Relaxed structures: P41212 SiO2(100) on Pnma Ca2SiO4(100)

1 cell of SiO2(100) on 1 of Ca2SiO4(100), with [010] along [001]; the film is strained by +2.4% and −1.6% in the plane and +0.0% along its normal. The learned potential PET-MAD placed the film on the substrate, for up to three pairs of terminations. DFT then relaxed up to 6 Å on each side of the interface, with the rest of the substrate held and the rest of the film rigid, and the same atoms of each slab alone.

The interface (16 Ca, 64 O and 24 Si atoms), relaxed in r2SCAN+rVV10:
104
Lattice="5.0723 0 0 0 6.7451 0 0 0 53.76" pbc="T T F"
Ca 2.29 5.062 6.648
O 1.528 0.314 7.005
O 1.532 3.062 7.008
Si 2.108 1.687 7.704
O 3.705 1.685 7.905
O 3.593 5.06 8.34
Ca 5.015 0.055 8.777
Ca 5.016 3.319 8.774
O 1.408 1.686 9.219
O 1.275 5.059 9.735
Si 2.891 5.059 9.863
O 3.541 3.753 10.596
O 3.541 6.364 10.598
Ca 2.571 1.687 11.167
Ca 0.053 5.059 11.865
O 1.028 0.372 12.495
O 1.028 3 12.495
Si 0.366 1.686 13.234
O 3.812 1.686 13.276
O 4.046 5.059 13.877
Ca 2.536 0 14.315
Ca 2.536 3.373 14.315
O 1.026 1.686 14.752
O 1.26 5.059 15.354
Si 4.707 5.059 15.396
O 4.044 3.745 16.135
O 4.044 6.373 16.135
Ca 5.019 1.686 16.765
Ca 2.483 5.059 17.451
O 1.508 0.372 18.081
O 1.508 3 18.081
Si 2.17 1.686 18.82
O 3.796 1.686 18.863
O 3.563 5.059 19.464
Ca 0 0 19.902
Ca 0 3.373 19.902
O 1.51 1.686 20.339
O 1.276 5.059 20.941
Si 2.902 5.059 20.983
O 3.564 3.745 21.722
O 3.564 6.373 21.722
Ca 2.59 1.686 22.352
Ca 0.068 5.098 23.028
O 1.016 3.017 23.599
O 1.021 0.402 23.713
Si 0.352 1.736 24.39
O 3.801 1.734 24.43
O 4.019 5.019 25.029
Ca 2.506 3.44 25.339
Ca 2.534 0.113 25.621
O 0.996 1.842 25.913
O 1.339 5.092 26.226
Si 4.842 5.235 26.409
O 4.269 6.576 27.064
O 4.371 4.002 27.517
Ca 0.043 1.631 27.951
O 1.916 0.748 28.712
Si 4.197 4.531 29.073
O 2.674 4.931 29.337
O 0.17 5.659 29.531
Si 1.715 6.22 29.627
O 4.555 3.147 29.898
O 1.925 6.548 31.215
Si 4.773 2.793 31.485
O 1.237 2.344 31.672
O 3.773 1.583 31.837
Si 2.236 1.129 32.06
O 4.45 4.09 32.383
O 2.041 0.766 33.62
Si 4.254 4.524 33.934
O 2.719 4.974 34.149
O 0.183 5.743 34.277
Si 1.718 6.193 34.493
O 4.579 3.252 34.872
O 1.917 6.622 36.034
Si 4.778 2.82 36.412
O 1.241 2.371 36.628
O 3.776 1.602 36.754
Si 2.241 1.151 36.971
O 4.454 4.094 37.348
O 2.044 0.722 38.512
Si 4.254 4.524 38.889
O 2.719 4.974 39.104
O 0.183 5.743 39.232
Si 1.718 6.193 39.447
O 4.579 3.252 39.826
O 1.917 6.622 40.989
Si 4.778 2.82 41.367
O 1.241 2.371 41.583
O 3.776 1.602 41.709
Si 2.241 1.151 41.925
O 4.454 4.094 42.302
O 2.068 0.717 43.477
Si 4.285 4.481 43.862
O 2.75 4.954 44.105
O 0.207 5.722 44.164
Si 1.73 6.159 44.38
O 4.633 3.178 44.745
O 1.91 6.732 45.913
Si 2.281 1.43 46.409
Si 4.719 3.15 46.409
O 3.774 1.759 46.716
O 1.175 2.483 46.691
O 4.383 4.449 47.127

The strained slab of P41212 SiO2(100) alone (32 O and 16 Si atoms), relaxed in r2SCAN+rVV10:
48
Lattice="5.0723 0 0 0 6.7451 0 0 0 32" pbc="T T F"
O 2.164 1.116 6.897
O 2.774 5.165 7.229
O 0.307 5.846 7.213
Si 4.264 4.807 7.484
Si 1.811 6.529 7.547
O 4.612 3.371 8.01
O 1.846 6.528 9.214
Si 4.766 2.786 9.537
O 3.744 1.582 9.806
O 1.211 2.342 9.774
Si 2.212 1.106 10.064
O 4.427 4.086 10.444
O 2.069 0.73 11.634
Si 4.259 4.525 11.993
O 2.724 4.974 12.209
O 0.188 5.744 12.337
Si 1.723 6.194 12.552
O 4.584 3.252 12.931
O 1.923 6.622 14.094
Si 4.784 2.821 14.471
O 1.246 2.372 14.688
O 3.781 1.603 14.813
Si 2.247 1.152 15.03
O 4.459 4.095 15.407
O 2.05 0.722 16.571
Si 4.259 4.525 16.948
O 2.724 4.974 17.163
O 0.188 5.744 17.291
Si 1.723 6.194 17.507
O 4.584 3.252 17.886
O 1.923 6.622 19.048
Si 4.784 2.821 19.426
O 1.246 2.372 19.642
O 3.781 1.603 19.768
Si 2.247 1.152 19.985
O 4.459 4.095 20.362
O 2.073 0.718 21.536
Si 4.29 4.482 21.921
O 2.756 4.955 22.164
O 0.213 5.723 22.223
Si 1.735 6.159 22.439
O 4.638 3.179 22.805
O 1.915 6.732 23.972
Si 2.287 1.43 24.468
Si 4.725 3.151 24.468
O 3.78 1.759 24.775
O 1.18 2.484 24.751
O 4.388 4.45 25.187

The interface (16 Ca, 64 O and 24 Si atoms), relaxed in r2SCAN+rVV10:
104
Lattice="5.0723 0 0 0 6.7451 0 0 0 56" pbc="T T F"
Ca 2.29 5.062 7.13
O 1.528 0.314 7.487
O 1.532 3.062 7.489
Si 2.108 1.687 8.186
O 3.705 1.685 8.387
O 3.593 5.06 8.822
Ca 5.015 0.055 9.258
Ca 5.016 3.319 9.255
O 1.408 1.686 9.701
O 1.275 5.059 10.216
Si 2.891 5.059 10.344
O 3.541 3.753 11.077
O 3.541 6.364 11.079
Ca 2.571 1.687 11.648
Ca 0.053 5.059 12.346
O 1.028 0.372 12.976
O 1.028 3 12.976
Si 0.366 1.686 13.715
O 3.812 1.686 13.757
O 4.046 5.059 14.359
Ca 2.536 0 14.796
Ca 2.536 3.373 14.796
O 1.026 1.686 15.234
O 1.26 5.059 15.835
Si 4.707 5.059 15.878
O 4.044 3.745 16.617
O 4.044 6.373 16.617
Ca 5.019 1.686 17.247
Ca 2.483 5.059 17.933
O 1.508 0.372 18.563
O 1.508 3 18.563
Si 2.17 1.686 19.302
O 3.796 1.686 19.344
O 3.563 5.059 19.946
Ca 0 0 20.383
Ca 0 3.373 20.383
O 1.51 1.686 20.82
O 1.276 5.059 21.422
Si 2.902 5.059 21.464
O 3.564 3.745 22.203
O 3.564 6.373 22.203
Ca 2.59 1.686 22.833
Ca 0.042 5.05 23.545
O 1.002 0.369 24.089
O 1.033 3.015 24.076
Si 0.344 1.7 24.77
O 3.793 1.731 24.848
O 4.126 4.894 25.804
Ca 2.478 3.386 26.012
Ca 2.665 0.111 26.063
O 0.954 1.715 26.287
O 1.445 5.216 26.846
Si 4.957 5.28 27.149
O 4.28 6.603 27.741
Ca 0.11 1.689 28.24
O 2.703 2.333 28.177
O 4.779 4.2 28.455
Si 2.614 2.57 29.73
Si 0.001 4.077 30.036
O 1.577 3.742 30.226
O 1.923 1.212 30.372
O 4.117 2.772 30.386
O 4.676 5.226 31.075
Si 1.757 0.901 31.952
O 0.207 0.636 32.302
Si 4.316 6.087 32.388
O 2.736 6.424 32.358
O 2.229 2.208 32.764
O 4.627 5.434 33.827
Si 2.429 2.587 34.309
O 3.964 3.037 34.524
O 1.428 3.807 34.652
Si 4.965 4.257 34.867
O 2.104 1.315 35.247
O 4.765 4.685 36.409
Si 1.904 0.884 36.787
O 0.369 0.435 37.003
O 2.907 6.411 37.129
Si 4.442 5.96 37.345
O 2.229 2.158 37.723
O 4.638 5.53 38.886
Si 2.429 2.587 39.263
O 3.964 3.037 39.478
O 1.428 3.807 39.607
Si 4.965 4.257 39.822
O 2.104 1.315 40.201
O 4.765 4.685 41.364
Si 1.904 0.884 41.741
O 0.369 0.435 41.958
O 2.907 6.411 42.083
Si 4.442 5.96 42.3
O 2.229 2.158 42.677
O 4.674 5.566 43.855
Si 2.498 2.669 44.168
O 4.048 3.056 44.291
O 1.495 3.867 44.551
Si 5.004 4.27 44.772
O 2.246 1.434 45.213
Si 1.849 0.421 46.338
O 4.738 4.57 46.313
O 0.327 0.304 46.638
O 2.938 6.294 46.996
Si 4.506 5.779 47.413
O 4.813 5.591 48.88

The strained slab of P41212 SiO2(100) alone (32 O and 16 Si atoms), relaxed in r2SCAN+rVV10:
48
Lattice="5.0723 0 0 0 6.7451 0 0 0 33.6" pbc="T T F"
O 3.9 3.401 6.916
O 1.44 3.634 7.948
Si 2.825 2.781 8.033
O 2.273 1.26 8.195
Si 4.931 3.853 8.156
O 4.78 5.344 8.73
O 3.997 2.996 9.206
Si 1.849 0.852 9.729
O 0.288 0.604 10.005
Si 4.396 6.066 10.132
O 2.804 6.371 10.158
O 2.13 2.163 10.614
O 4.696 5.401 11.572
Si 2.425 2.583 12.123
O 3.96 3.033 12.338
O 1.423 3.803 12.466
Si 4.96 4.253 12.682
O 2.099 1.311 13.061
O 4.761 4.681 14.223
Si 1.9 0.88 14.601
O 0.365 0.431 14.817
O 2.902 6.406 14.943
Si 4.437 5.956 15.159
O 2.224 2.154 15.537
O 4.634 5.526 16.701
Si 2.425 2.583 17.077
O 3.96 3.033 17.293
O 1.423 3.803 17.421
Si 4.96 4.253 17.636
O 2.099 1.311 18.015
O 4.761 4.681 19.178
Si 1.9 0.88 19.555
O 0.365 0.431 19.772
O 2.902 6.406 19.898
Si 4.437 5.956 20.114
O 2.224 2.154 20.491
O 4.67 5.561 21.669
Si 2.494 2.665 21.983
O 4.044 3.052 22.106
O 1.491 3.863 22.365
Si 5 4.266 22.586
O 2.241 1.43 23.027
O 4.733 4.566 24.127
Si 1.845 0.417 24.152
O 0.323 0.3 24.452
O 2.934 6.29 24.81
Si 4.502 5.775 25.227
O 4.809 5.587 26.694
